Relaxed surfaces of Hg9Y2Ge4F24 (P-3)

Miller indices refer to the conventional cell with roughly a = 5.0 Å, c = 28.8 Å. A slab's termination, or an adsorbate's site, needn't be the most stable one. Unless it was free, the lattice is the bulk crystal's, which may come from another functional.

A (0001) slab (24 F, 4 Ge, 9 Hg and 2 Y atoms), relaxed in r2SCAN+D4:
39
Lattice="5.0346 0 0 -2.5173 4.3601 0 0 0 41.6367" pbc="T T F"
Hg 0 0 7.735
Hg 0 2.907 7.722
F 3.277 0.159 10.024
F 1.017 1.442 10.024
F 3.258 2.758 10.024
Ge 2.517 1.453 10.918
F 1.829 0.192 12.122
F 3.954 1.488 12.122
F 1.769 2.68 12.122
Y 0 2.907 13.395
F 0.711 1.245 14.615
F -1.795 3.122 14.615
F 1.084 4.354 14.615
Ge 0 0 15.837
F -0.745 1.309 16.712
F 1.756 3.061 16.712
F -1.011 4.35 16.712
Hg 2.517 1.453 19.054
Hg 0 2.907 19.08
Hg 0 0 20.818
Hg 2.517 1.453 22.557
Hg 0 2.907 22.583
F 3.528 0.01 24.925
F 0.762 1.3 24.925
F 3.262 3.051 24.925
Ge 0 0 25.8
F 1.434 0.006 27.022
F 4.312 1.238 27.022
F 1.806 3.115 27.022
Y 2.517 1.453 28.242
F 0.748 1.68 29.515
F -1.436 2.872 29.515
F 0.688 4.168 29.515
Ge 0 2.907 30.718
F -0.741 1.602 31.613
F 1.5 2.918 31.613
F -0.76 4.201 31.613
Hg 0 0 33.902
Hg 2.517 1.453 33.915

A (0001) slab (48 F, 8 Ge, 18 Hg and 4 Y atoms), relaxed in r2SCAN+D4:
78
Lattice="5.0346 0 0 0 8.7201 0 0 0 44.5775" pbc="T T F"
Hg 0.635 0.343 7.701
Hg 3.151 1.829 9.464
Hg 0.633 3.282 9.5
Hg 0.636 6.127 9.488
Hg 3.153 7.575 9.481
F 4.161 0.336 11.781
F 1.368 1.652 11.785
F 3.905 3.406 11.815
F 1.65 4.71 11.825
F 3.908 6.008 11.821
F 1.385 7.77 11.787
Ge 0.626 0.346 12.675
Ge 3.155 4.706 12.705
F 2.063 0.379 13.886
F 4.916 1.572 13.886
F 2.453 3.451 13.912
F 4.59 4.723 13.915
F 2.422 5.94 13.918
F 4.972 7.808 13.888
Y 3.147 1.793 15.155
Y 0.632 6.166 15.155
F 3.866 0.138 16.388
F 1.364 2.021 16.395
F 4.229 3.229 16.395
F 1.328 4.508 16.395
F 3.887 6.377 16.406
F 1.723 7.6 16.389
Ge 0.629 3.255 17.61
Ge 3.154 7.617 17.611
F 2.404 0.21 18.477
F 4.913 1.953 18.495
F 2.132 3.259 18.493
F 4.909 4.557 18.489
F 2.391 6.325 18.499
F 4.655 7.619 18.499
Hg 0.646 0.365 20.818
Hg 3.132 1.804 20.838
Hg 3.155 4.724 20.818
Hg 0.607 6.162 20.843
Hg 4.42 2.556 23.74
Hg 1.91 6.918 23.735
Hg 1.872 3.995 23.76
Hg 4.397 8.356 23.759
F 0.385 1.101 26.085
F 2.639 2.407 26.082
F 0.113 4.15 26.1
F 2.897 5.461 26.078
F 0.126 6.755 26.079
F 2.643 8.523 26.088
Ge 1.888 1.105 26.968
Ge 4.398 5.463 26.967
F 3.323 1.131 28.182
F 1.153 2.339 28.183
F 3.686 4.222 28.19
F 0.794 5.48 28.188
F 3.664 6.704 28.171
F 1.189 8.572 28.182
Y 4.404 2.567 29.423
Y 1.885 6.914 29.423
F 0.064 0.909 30.666
F 2.636 2.788 30.691
F 0.455 3.982 30.692
F 2.58 5.272 30.69
F 0.096 7.14 30.66
F 2.962 8.357 30.663
Ge 1.891 4.014 31.903
Ge 4.396 8.374 31.873
F 3.647 0.954 32.762
F 1.149 2.708 32.793
F 3.391 4.024 32.796
F 1.132 5.31 32.791
F 3.644 7.072 32.756
F 0.868 8.37 32.753
Hg 1.884 1.078 35.078
Hg 4.401 2.531 35.114
Hg 4.399 5.506 35.097
Hg 1.881 6.953 35.09
Hg 1.882 4.017 36.876
